Relaxed point defects in Lu2Ge2O7 (C2/m)

Each is one defect in a periodic cell, named by the atoms that it adds and removes. Nearby atoms may have rearranged, and its site needn't be the most stable one. Unless it was free, the lattice is the bulk crystal's, which may come from another functional.

One interstitial H atom (Ge12HLu12O42, charge +1), loosely relaxed in r2SCAN:
67
Lattice="2.1451 0 -9.6706 1.0725 -8.9902 -4.8353 -10.2933 -4.4951 -0.0253" pbc="T T T"
O -5.721 -12.024 -13.537
O -2.261 -10.454 -13.463
O 0.201 -9.024 -13.268
H 2.239 -9.008 -13.305
Ge -2.482 -9.005 -12.488
O 2.577 -9.021 -12.378
O -4.035 -8.992 -11.657
Ge -5.826 -9.008 -11.611
Ge 0.737 -8.992 -11.592
O -1.366 -8.992 -11.079
O 1.877 -4.55 -10.99
O -6.132 -10.484 -10.708
O -6.163 -7.521 -10.727
O 0.776 -7.49 -10.701
O -2.704 -5.95 -10.714
Lu -4.663 -11.717 -9.678
Lu -4.721 -6.281 -9.689
Lu 2.133 -2.796 -9.676
Lu -1.317 -1.787 -9.738
Lu -8.094 -10.756 -9.628
Lu -1.264 -7.196 -9.631
O -3.21 -10.464 -8.651
O -6.741 -6.007 -8.657
O 0.124 -3.018 -8.661
O -6.602 -11.995 -8.604
O -3.244 -7.509 -8.649
O 0.193 -5.991 -8.604
O -7.909 -8.982 -8.309
O -0.955 -8.971 -8.33
O -4.588 -4.497 -8.265
Ge -6.866 -4.508 -7.755
Ge -3.552 -8.99 -7.746
O -1.919 -4.602 -7.672
Ge -0.132 -4.491 -7.731
O -5.318 -9.002 -7.629
O 1.589 -8.805 -7.448
Ge -6.903 -8.979 -6.865
Ge -3.48 -4.503 -6.872
Ge -0.043 -8.957 -6.825
O -2.845 -9.001 -6.142
O -6.342 -4.475 -6.096
O 0.533 -4.455 -6.104
O -7.216 -10.412 -5.881
O -7.163 -7.547 -5.869
O -3.785 -5.936 -5.883
O -3.686 -3.064 -5.875
O -0.365 -7.547 -5.809
O -0.275 -1.465 -5.806
Lu -2.392 -7.266 -4.861
Lu -5.842 -11.743 -4.847
Lu -9.165 -7.265 -4.813
Lu -5.779 -6.21 -4.833
Lu 1.038 -6.179 -4.839
Lu -2.3 -1.757 -4.78
O -4.391 -7.555 -3.796
O -7.753 -5.949 -3.787
O -1.023 -5.909 -3.802
O -0.877 -3.033 -3.745
O -8.669 -9.007 -3.552
O -5.303 -4.49 -3.549
Ge -8.041 -4.473 -2.867
Ge -1.229 -4.481 -2.788
O -2.833 -4.214 -2.099
Ge -4.581 -4.465 -1.954
O -7.274 -4.524 -1.292
O -4.98 -3.01 -1.04
O -1.376 -1.397 -0.991

One interstitial H atom (Ge12HLu12O42, charge -1), loosely relaxed in r2SCAN:
67
Lattice="2.1451 0 -9.6706 1.0725 -8.9902 -4.8353 -10.2933 -4.4951 -0.0253" pbc="T T T"
O -5.678 -12.068 -13.532
O -2.236 -10.485 -13.441
O 0.111 -8.961 -13.191
Ge -2.543 -9.044 -12.484
O -4.111 -9.188 -11.663
Ge 1.006 -9.056 -11.673
Ge -5.876 -9.009 -11.67
O -1.545 -9 -11.028
O 1.617 -4.475 -10.981
O -6.194 -7.502 -10.799
O -6.275 -10.443 -10.728
O 0.862 -7.602 -10.682
O -2.58 -5.758 -10.691
Lu -1.236 -7.215 -9.792
Lu -4.719 -11.637 -9.686
Lu -4.656 -6.232 -9.74
Lu 2.11 -2.705 -9.683
Lu 2.119 -6.188 -9.621
O -3.153 -7.467 -8.721
O -6.637 -5.977 -8.706
O 0.072 -5.901 -8.669
O 0.043 -3.012 -8.706
O -6.69 -11.944 -8.641
O -3.253 -10.38 -8.625
O -0.836 -8.976 -8.404
O -7.849 -8.913 -8.365
O -4.287 -4.519 -8.362
Ge -3.545 -8.879 -7.733
O -5.303 -8.723 -7.66
Ge -7.011 -4.541 -7.744
Ge -0.173 -4.445 -7.7
O 1.571 -0.382 -7.434
O -8.703 -12.905 -7.079
O -1.77 -4.406 -6.956
Ge -6.884 -8.87 -6.879
Ge -0.134 -8.826 -6.807
Ge -3.522 -4.483 -6.785
O 0.79 -4.478 -6.219
O -6.238 -4.417 -6.166
O -2.845 -8.88 -6.126
O -7.027 -10.338 -5.91
O -7.18 -7.443 -5.875
O -0.551 -7.379 -5.907
O -3.864 -5.946 -5.857
O -3.826 -3.006 -5.86
O -0.359 -1.498 -5.84
Lu -9.131 -10.781 -5.03
Lu -5.765 -11.781 -4.859
Lu -9.213 -7.291 -4.868
Lu -5.821 -6.101 -4.775
Lu -2.341 -1.76 -4.827
Lu -2.408 -7.101 -4.637
O -4.588 -7.612 -3.822
O -7.949 -5.825 -3.814
O -0.985 -3.206 -3.85
O -0.571 -6.108 -3.747
O -8.628 -9.007 -3.641
O -5.323 -4.355 -3.521
O -2.874 -5.471 -2.972
Ge -1.243 -4.7 -2.912
Ge -8.148 -4.369 -2.829
Ge -4.259 -4.359 -2.072
H -2.954 -3.418 -2.012
O -7.308 -4.522 -1.308
O -4.971 -2.977 -1.054
O -1.393 -1.323 -1.038
Lu -3.5 -1.681 -0.087
